Relaxed structures from a DFT study of the gas-phase silylation Ni(CH2CHCH2)Cp + SiH2Cl2 → Ni(SiHCl2)Cp + CH3CHCH2

They can include metastable forms and fragments. Learned potentials proposed many of the starting structures.

A free molecule (5 C, 2 Cl, 6 H, 1 Ni and 1 Si atoms, singlet), relaxed in ωB97X-D3(BJ):
15
pbc="F F F"
Ni 0.101 -0.602 0.014
C -0.735 1.143 0.907
H -1.736 1.196 1.333
C -0.4 1.273 -0.493
H -1.1 1.527 -1.288
C 1.035 1.207 -0.628
H 1.599 1.32 -1.553
C 1.55 0.885 0.638
H 2.597 0.701 0.879
C 0.456 0.849 1.587
H 0.554 0.631 2.65
Cl -2.84 -2.659 -0.769
Si -0.934 -2.01 -1.15
H -0.585 -2.641 -2.444
Cl 0.437 -2.821 0.316

A free molecule (5 C, 2 Cl, 6 H, 1 Ni and 1 Si atoms, triplet), relaxed in ωB97X-D3(BJ):
15
pbc="F F F"
Ni -0.06 -0.593 0.694
C 0.113 0.97 -0.793
H -0.096 0.79 -1.847
C 1.368 0.782 -0.146
H 2.289 0.455 -0.627
C 1.197 1.073 1.241
H 1.972 1.023 2.007
C -0.166 1.424 1.452
H -0.618 1.693 2.407
C -0.839 1.352 0.195
H -1.898 1.536 0.02
Cl -2.414 -1.816 -1.664
Si -0.678 -2.352 -0.647
H -0.953 -3.737 -0.183
Cl 0.782 -2.6 -2.11

The products' complex (8 C, 2 Cl, 12 H, 1 Ni and 1 Si atoms, singlet), relaxed in ωB97X-D3(BJ):
24
pbc="F F F"
Ni 0.203 0.313 0.132
C -1.582 -1.992 0.236
H -0.679 -2.595 0.412
H -2.439 -2.512 0.698
C -1.454 -0.609 0.825
H -2.339 0.02 0.685
C -0.583 -0.275 1.864
H 0.083 -1.035 2.285
H -0.781 0.599 2.488
C 1.785 -1.097 -0.313
H 1.85 -2.126 0.04
C 1.187 -0.671 -1.521
H 0.688 -1.301 -2.256
C 1.266 0.752 -1.556
H 0.93 1.391 -2.373
C 2.024 1.191 -0.397
H 2.29 2.221 -0.165
C 2.329 0.049 0.366
H 2.86 0.034 1.317
Cl -2.159 2.748 1.203
Si -1.017 2.033 -0.375
H -1.769 -1.945 -0.847
H -0.324 3.246 -0.871
Cl -2.37 1.562 -1.876
